Relaxed structures from a DFT study of Fe on Si's site at the Lomer edge dislocation in Si (Fd-3m)

They can include metastable forms and reference structures, such as a clean host or a free molecule. Learned potentials proposed many of the starting structures, and made any amorphous part.

The defect in the dipole's cell (FeSi559, charge +1, net moment 4.1 μB), relaxed in r2SCAN:
560
Lattice="19.118 -19.3038 -1.9265 19.1181 19.3038 1.9234 0 0 15.3992" pbc="T T T"
Si 19.205 -17.249 -0.002
Si 21.218 -15.865 -0.003
Si 17.396 -15.837 0.001
Si 15.897 -11.683 -0.003
Si 19.632 -11.738 -0.003
Si 23.47 -11.732 -0.003
Si 12.127 -11.56 -0.002
Si 25.447 -10.368 -0.002
Si 10.195 -10.294 0
Si 14.053 -10.295 -0.001
Si 17.785 -10.319 -0.003
Si 21.553 -10.343 -0.003
Si 8.27 -6.473 0
Si 12.111 -6.473 -0.001
Si 15.822 -6.309 -0.002
Si 19.528 -6.19 -0.003
Si 23.398 -6.161 -0.004
Si 27.349 -6.04 -0.002
Si 31.279 -6.043 0.001
Si 10.191 -5.237 0
Si 6.488 -5.022 0.001
Si 13.896 -5.021 -0.001
Si 17.577 -4.811 -0.002
Si 21.394 -4.801 -0.004
Si 25.287 -4.731 -0.013
Si 33.34 -4.734 -0.012
Si 29.315 -4.613 -0.031
Si 9 -1.243 0
Si 11.381 -1.243 0.001
Si 5.415 -0.763 0
Si 14.966 -0.762 -0.001
Si 1.549 -0.707 0
Si 18.836 -0.706 -0.001
Si 22.711 -0.662 -0.004
Si 35.916 -0.663 -0.004
Si 26.623 -0.535 -0.02
Si 32.009 -0.536 -0.019
Si 18.848 -18.593 1.922
Si 17.587 -14.484 1.925
Si 21.398 -14.496 1.923
Si 19.535 -13.104 1.924
Si 23.396 -13.134 1.923
Si 15.828 -12.996 1.922
Si 10.191 -9.014 1.924
Si 14.049 -9.011 1.923
Si 17.784 -8.983 1.922
Si 21.553 -8.952 1.922
Si 25.446 -8.936 1.925
Si 29.312 -8.923 1.921
Si 8.26 -7.748 1.925
Si 12.126 -7.748 1.925
Si 15.895 -7.621 1.924
Si 19.628 -7.559 1.922
Si 23.47 -7.565 1.921
Si 27.368 -7.486 1.921
Si 10.19 -3.992 1.925
Si 6.582 -3.721 1.926
Si 13.798 -3.72 1.924
Si 17.38 -3.455 1.922
Si 21.212 -3.43 1.92
Si 25.164 -3.339 1.915
Si 33.464 -3.341 1.917
Si 29.315 -3.112 1.881
Si 8.503 -2.476 1.924
Si 11.878 -2.476 1.926
Si 4.986 -2.095 1.925
Si 15.396 -2.093 1.924
Si 19.196 -2.048 1.923
Si 23.058 -2.016 1.92
Si 35.569 -2.017 1.919
Si 27.056 -1.887 1.902
Si 31.574 -1.888 1.902
Si 7.94 1.898 1.925
Si 12.443 1.898 1.925
Si 3.942 2.023 1.925
Si 16.442 2.023 1.925
Si 20.302 2.053 1.924
Si 24.093 2.103 1.929
Si 34.536 2.105 1.926
Si 27.628 2.468 1.914
Si 31.003 2.469 1.914
Si 10.191 3.115 1.925
Si 6.045 3.346 1.924
Si 14.339 3.345 1.926
Si 18.288 3.436 1.926
Si 22.115 3.464 1.93
Si 25.708 3.716 1.923
Si 32.924 3.717 1.92
Si 29.316 3.987 1.92
Si 8.257 7.486 1.924
Si 12.129 7.485 1.925
Si 16.035 7.569 1.925
Si 19.874 7.562 1.926
Si 23.609 7.619 1.924
Si 27.378 7.743 1.923
Si 10.193 8.929 1.924
Si 14.058 8.934 1.925
Si 17.953 8.957 1.925
Si 21.721 8.983 1.925
Si 25.455 9.008 1.924
Si 23.68 12.994 1.925
Si 16.11 13.14 1.924
Si 19.976 13.11 1.925
Si 18.113 14.5 1.923
Si 21.927 14.49 1.924
Si 19.201 -17.251 3.847
Si 21.215 -15.867 3.846
Si 17.389 -15.844 3.847
Si 15.897 -11.683 3.847
Si 19.633 -11.737 3.847
Si 23.469 -11.732 3.848
Si 12.126 -11.561 3.848
Si 25.447 -10.368 3.849
Si 10.195 -10.294 3.85
Si 14.052 -10.296 3.848
Si 17.785 -10.319 3.847
Si 21.553 -10.342 3.847
Si 8.27 -6.473 3.85
Si 12.111 -6.473 3.849
Si 15.823 -6.308 3.847
Si 19.53 -6.19 3.846
Si 23.399 -6.162 3.846
Si 27.353 -6.03 3.841
Si 31.274 -6.031 3.842
Si 10.191 -5.237 3.85
Si 13.897 -5.021 3.849
Si 17.579 -4.811 3.847
Si 21.397 -4.801 3.846
Si 25.29 -4.734 3.843
Si 33.336 -4.736 3.844
Si 29.314 -4.563 3.832
Si 9 -1.242 3.849
Si 5.412 -0.764 3.85
Si 14.969 -0.762 3.848
Si 1.543 -0.708 3.85
Si 18.842 -0.707 3.848
Si 22.721 -0.667 3.846
Si 35.905 -0.668 3.845
Si 31.963 -0.55 3.84
Si 26.667 -0.55 3.839
Si 7.544 0.548 3.849
Si 12.837 0.548 3.85
Si 3.603 0.67 3.849
Si 16.781 0.67 3.85
Si 20.66 0.71 3.849
Si 24.535 0.765 3.847
Si 34.096 0.766 3.845
Si 28.125 1.242 3.844
Si 30.507 1.241 3.844
Si 10.192 4.576 3.85
Si 6.171 4.744 3.849
Si 25.608 5.017 3.847
Si 33.019 5.018 3.845
Si 29.314 5.231 3.845
Si 8.231 6.039 3.849
Si 12.154 6.038 3.85
Si 23.682 6.306 3.85
Si 27.394 6.469 3.848
Si 31.235 6.469 3.847
Si 25.453 10.292 3.849
Si 16.037 11.736 3.849
Si 19.877 11.742 3.85
Si 23.61 11.681 3.85
Si 12.139 11.815 3.85
Si 22.12 15.846 3.849
Si 18.293 15.871 3.848
Si 20.308 17.254 3.848
Si 6.487 -5.022 3.85
Si 11.381 -1.243 3.85
Si 14.214 4.742 3.85
Si 18.107 4.806 3.851
Si 21.92 4.816 3.853
Si 16.107 6.168 3.851
Si 19.972 6.196 3.852
Si 17.953 10.349 3.85
Si 21.721 10.319 3.85
Si 14.061 10.365 3.853
Si 18.848 -18.593 5.773
Si 17.586 -14.485 5.769
Si 21.397 -14.497 5.771
Si 19.534 -13.105 5.77
Si 23.395 -13.136 5.771
Si 15.827 -12.996 5.772
Si 10.192 -9.014 5.774
Si 14.049 -9.011 5.772
Si 17.785 -8.982 5.771
Si 21.554 -8.951 5.772
Si 25.451 -8.929 5.772
Si 29.312 -8.921 5.772
Si 8.26 -7.748 5.775
Si 12.126 -7.747 5.774
Si 15.896 -7.621 5.773
Si 19.629 -7.558 5.772
Si 23.471 -7.563 5.772
Si 27.377 -7.474 5.771
Si 10.19 -3.992 5.774
Si 6.582 -3.721 5.775
Si 13.799 -3.72 5.773
Si 17.382 -3.455 5.772
Si 21.214 -3.431 5.771
Si 25.166 -3.34 5.771
Si 33.462 -3.342 5.773
Si 29.315 -3.109 5.772
Si 8.503 -2.476 5.774
Si 11.878 -2.476 5.775
Si 4.985 -2.096 5.775
Si 15.397 -2.094 5.774
Si 19.198 -2.049 5.774
Si 23.06 -2.017 5.772
Si 35.566 -2.018 5.772
Si 27.062 -1.892 5.772
Si 31.567 -1.892 5.772
Si 7.939 1.897 5.774
Si 12.444 1.897 5.774
Si 3.94 2.022 5.774
Si 16.445 2.022 5.774
Si 20.305 2.051 5.773
Si 24.106 2.093 5.773
Si 34.523 2.095 5.771
Si 27.627 2.471 5.771
Si 31.003 2.471 5.772
Si 10.191 3.114 5.774
Si 6.044 3.346 5.774
Si 14.34 3.344 5.775
Si 18.291 3.435 5.775
Si 22.122 3.457 5.775
Si 25.708 3.718 5.774
Si 32.923 3.719 5.771
Si 29.316 3.988 5.772
Si 8.258 7.487 5.774
Si 12.129 7.486 5.775
Si 16.036 7.569 5.777
Si 19.873 7.564 5.775
Si 23.609 7.619 5.774
Si 27.379 7.742 5.773
Si 10.193 8.932 5.774
Si 14.058 8.934 5.777
Si 17.952 8.958 5.775
Si 21.721 8.982 5.775
Si 25.456 9.007 5.774
Si 23.679 12.994 5.774
Si 16.109 13.139 5.774
Si 19.974 13.11 5.774
Si 18.11 14.5 5.773
Si 21.925 14.49 5.774
Si 19.204 -17.25 7.697
Si 21.217 -15.866 7.696
Si 17.396 -15.837 7.693
Si 15.897 -11.683 7.697
Si 19.632 -11.739 7.696
Si 23.469 -11.733 7.694
Si 12.127 -11.56 7.698
Si 25.446 -10.369 7.694
Si 10.195 -10.295 7.699
Si 14.053 -10.296 7.698
Si 17.785 -10.319 7.696
Si 21.552 -10.343 7.696
Si 8.27 -6.473 7.7
Si 12.111 -6.473 7.699
Si 15.823 -6.308 7.697
Si 19.53 -6.19 7.696
Si 23.399 -6.162 7.697
Si 27.353 -6.03 7.702
Si 31.274 -6.031 7.703
Si 10.191 -5.237 7.699
Si 6.487 -5.022 7.7
Si 13.897 -5.021 7.699
Si 17.579 -4.811 7.697
Si 21.397 -4.801 7.697
Si 25.29 -4.734 7.7
Si 33.336 -4.736 7.701
Si 29.313 -4.563 7.712
Si 9 -1.243 7.699
Si 11.381 -1.243 7.7
Si 5.412 -0.763 7.699
Si 14.969 -0.762 7.698
Si 1.543 -0.708 7.699
Si 18.842 -0.707 7.698
Si 22.721 -0.667 7.698
Si 35.905 -0.667 7.697
Si 31.963 -0.55 7.705
Si 26.667 -0.55 7.705
Si 7.544 0.548 7.699
Si 12.837 0.548 7.699
Si 3.603 0.67 7.699
Si 16.781 0.67 7.7
Si 20.66 0.71 7.7
Si 24.535 0.765 7.7
Si 34.096 0.766 7.698
Si 28.124 1.242 7.699
Si 30.507 1.241 7.7
Si 10.192 4.575 7.699
Si 6.171 4.743 7.698
Si 14.214 4.742 7.699
Si 18.108 4.805 7.7
Si 21.92 4.816 7.697
Si 25.608 5.017 7.699
Si 33.019 5.018 7.697
Si 29.314 5.231 7.698
Si 8.231 6.039 7.698
Si 12.153 6.038 7.699
Si 16.109 6.165 7.7
Si 19.972 6.196 7.699
Si 23.682 6.306 7.7
Si 27.394 6.468 7.698
Si 31.235 6.468 7.697
Si 17.952 10.349 7.7
Si 21.72 10.32 7.7
Si 25.453 10.292 7.698
Si 14.055 10.373 7.699
Si 16.036 11.738 7.7
Si 19.876 11.743 7.699
Si 23.609 11.681 7.699
Si 12.129 11.829 7.699
Si 22.118 15.846 7.699
Si 18.291 15.87 7.699
Si 20.306 17.253 7.698
Si 18.854 -18.591 9.622
Si 17.586 -14.485 9.621
Si 21.398 -14.496 9.621
Si 19.534 -13.105 9.621
Si 23.396 -13.134 9.621
Si 15.828 -12.996 9.622
Si 10.192 -9.014 9.624
Si 14.049 -9.011 9.622
Si 17.784 -8.983 9.621
Si 21.552 -8.952 9.621
Si 25.446 -8.937 9.618
Si 29.312 -8.923 9.623
Si 8.26 -7.748 9.624
Si 12.126 -7.748 9.624
Si 15.895 -7.622 9.622
Si 19.628 -7.559 9.621
Si 23.469 -7.566 9.622
Si 27.367 -7.488 9.621
Si 10.19 -3.992 9.624
Si 6.582 -3.721 9.625
Si 13.798 -3.721 9.623
Si 17.38 -3.455 9.621
Si 21.212 -3.431 9.622
Si 25.164 -3.339 9.626
Si 33.464 -3.341 9.628
Si 8.503 -2.476 9.624
Si 11.878 -2.476 9.625
Si 4.986 -2.095 9.624
Si 15.396 -2.093 9.623
Si 19.196 -2.048 9.624
Si 23.058 -2.016 9.625
Si 35.569 -2.018 9.624
Si 27.056 -1.887 9.642
Si 31.573 -1.888 9.642
Si 7.939 1.898 9.623
Si 12.443 1.897 9.624
Si 3.942 2.023 9.623
Si 16.442 2.022 9.624
Si 20.302 2.053 9.623
Si 24.093 2.103 9.618
Si 34.535 2.105 9.616
Si 27.627 2.468 9.629
Si 31.003 2.469 9.63
Si 10.191 3.114 9.624
Si 6.045 3.346 9.623
Si 14.339 3.344 9.624
Si 18.289 3.435 9.625
Si 22.115 3.464 9.621
Si 25.708 3.716 9.624
Si 32.924 3.717 9.621
Si 29.316 3.986 9.624
Si 8.258 7.487 9.623
Si 12.129 7.486 9.623
Si 16.036 7.569 9.622
Si 19.874 7.562 9.624
Si 23.609 7.619 9.624
Si 27.378 7.743 9.622
Si 10.193 8.932 9.624
Si 14.058 8.934 9.621
Si 17.953 8.957 9.624
Si 21.721 8.982 9.624
Si 25.455 9.008 9.623
Si 23.679 12.994 9.624
Si 16.109 13.139 9.625
Si 19.974 13.11 9.624
Si 18.11 14.5 9.625
Si 21.925 14.49 9.624
Si 29.315 -3.113 9.662
Si 19.205 -17.249 11.547
Si 21.218 -15.865 11.546
Si 17.394 -15.839 11.546
Si 15.897 -11.683 11.546
Si 19.632 -11.738 11.546
Si 23.47 -11.732 11.546
Si 12.127 -11.56 11.547
Si 25.447 -10.368 11.546
Si 10.195 -10.295 11.549
Si 14.053 -10.295 11.548
Si 17.785 -10.319 11.546
Si 21.553 -10.343 11.546
Si 8.27 -6.473 11.549
Si 12.111 -6.473 11.548
Si 15.822 -6.309 11.547
Si 19.528 -6.191 11.545
Si 23.398 -6.161 11.546
Si 27.348 -6.041 11.543
Si 31.278 -6.042 11.545
Si 10.191 -5.237 11.549
Si 6.488 -5.022 11.55
Si 13.896 -5.021 11.548
Si 17.577 -4.811 11.547
Si 21.394 -4.802 11.547
Si 9 -1.243 11.549
Si 11.38 -1.243 11.55
Si 5.414 -0.763 11.549
Si 14.966 -0.762 11.548
Si 1.548 -0.707 11.549
Si 18.836 -0.706 11.547
Si 22.71 -0.662 11.548
Si 35.915 -0.663 11.547
Si 7.546 0.549 11.549
Si 12.836 0.548 11.549
Si 3.607 0.671 11.548
Si 16.777 0.67 11.549
Si 20.654 0.712 11.549
Si 24.517 0.78 11.539
Si 34.113 0.78 11.538
Si 10.192 4.575 11.548
Si 6.171 4.744 11.548
Si 14.214 4.742 11.549
Si 18.106 4.806 11.549
Si 21.92 4.815 11.549
Si 25.607 5.017 11.549
Si 33.02 5.018 11.546
Si 29.314 5.234 11.547
Si 8.231 6.039 11.548
Si 12.153 6.038 11.549
Si 16.107 6.168 11.549
Si 19.972 6.195 11.549
Si 23.682 6.306 11.549
Si 27.393 6.469 11.547
Si 31.236 6.469 11.546
Si 17.954 10.348 11.549
Si 21.721 10.319 11.549
Si 25.453 10.292 11.548
Si 14.061 10.365 11.546
Si 19.877 11.742 11.549
Si 23.61 11.681 11.548
Si 12.139 11.816 11.549
Si 22.12 15.846 11.549
Si 18.293 15.871 11.55
Si 20.308 17.254 11.548
Si 25.287 -4.732 11.556
Si 33.339 -4.734 11.557
Si 29.313 -4.614 11.576
Si 26.622 -0.536 11.564
Si 32.007 -0.537 11.565
Si 28.121 1.226 11.551
Si 30.51 1.225 11.551
Si 16.037 11.736 11.55
Si 18.854 -18.591 13.472
Si 17.587 -14.485 13.472
Si 21.399 -14.495 13.471
Si 19.535 -13.105 13.472
Si 23.396 -13.134 13.471
Si 15.828 -12.996 13.471
Si 10.192 -9.014 13.473
Si 14.049 -9.011 13.472
Si 17.784 -8.982 13.471
Si 21.553 -8.952 13.471
Si 25.448 -8.934 13.471
Si 29.312 -8.925 13.472
Si 8.26 -7.748 13.475
Si 12.126 -7.747 13.474
Si 15.895 -7.621 13.473
Si 19.628 -7.558 13.471
Si 23.47 -7.565 13.471
Si 27.371 -7.485 13.471
Si 10.19 -3.993 13.474
Si 6.585 -3.722 13.475
Si 13.795 -3.721 13.473
Si 17.372 -3.456 13.471
Si 21.192 -3.43 13.471
Si 25.129 -3.316 13.47
Si 33.499 -3.318 13.472
Fe 29.315 -3.018 13.472
Si 8.504 -2.476 13.474
Si 11.877 -2.476 13.475
Si 4.991 -2.095 13.474
Si 15.391 -2.093 13.473
Si 19.184 -2.048 13.473
Si 23.033 -2.02 13.472
Si 35.595 -2.021 13.471
Si 27.017 -1.887 13.472
Si 31.613 -1.888 13.473
Si 7.94 1.898 13.474
Si 12.443 1.898 13.474
Si 3.943 2.024 13.474
Si 16.442 2.023 13.474
Si 20.301 2.054 13.473
Si 24.095 2.1 13.473
Si 34.534 2.102 13.471
Si 27.63 2.47 13.471
Si 31 2.47 13.471
Si 10.191 3.115 13.474
Si 6.045 3.346 13.473
Si 14.339 3.345 13.474
Si 18.288 3.436 13.475
Si 22.117 3.462 13.475
Si 25.708 3.715 13.473
Si 32.923 3.715 13.47
Si 29.316 3.99 13.472
Si 8.257 7.486 13.473
Si 12.129 7.485 13.473
Si 16.035 7.569 13.474
Si 19.874 7.562 13.475
Si 23.608 7.619 13.474
Si 27.378 7.743 13.472
Si 10.193 8.929 13.474
Si 14.058 8.934 13.474
Si 17.953 8.957 13.475
Si 21.721 8.983 13.475
Si 25.455 9.008 13.473
Si 23.68 12.994 13.473
Si 16.109 13.14 13.475
Si 19.976 13.11 13.474
Si 18.113 14.5 13.475
Si 21.927 14.49 13.474
Si 7.546 0.549 15.399
Si 12.836 0.549 15.399
Si 3.607 0.671 15.399
Si 16.778 0.671 15.4
Si 20.654 0.712 15.399
Si 24.518 0.78 15.407
Si 34.114 0.781 15.405
Si 28.122 1.226 15.392
Si 30.511 1.226 15.392
Si 10.192 4.575 15.399
Si 6.171 4.744 15.398
Si 14.214 4.742 15.399
Si 18.106 4.806 15.4
Si 21.921 4.815 15.4
Si 25.607 5.017 15.397
Si 33.02 5.018 15.394
Si 29.314 5.234 15.396
Si 8.231 6.039 15.398
Si 12.154 6.038 15.399
Si 16.107 6.167 15.4
Si 19.972 6.195 15.4
Si 23.682 6.306 15.399
Si 27.393 6.469 15.398
Si 31.236 6.469 15.396
Si 17.953 10.349 15.399
Si 21.721 10.319 15.399
Si 25.453 10.292 15.398
Si 14.058 10.368 15.399
Si 16.036 11.736 15.399
Si 19.877 11.742 15.399
Si 23.61 11.681 15.399
Si 12.135 11.818 15.399
Si 22.128 15.845 15.399
Si 18.313 15.871 15.399
Si 20.32 17.254 15.398
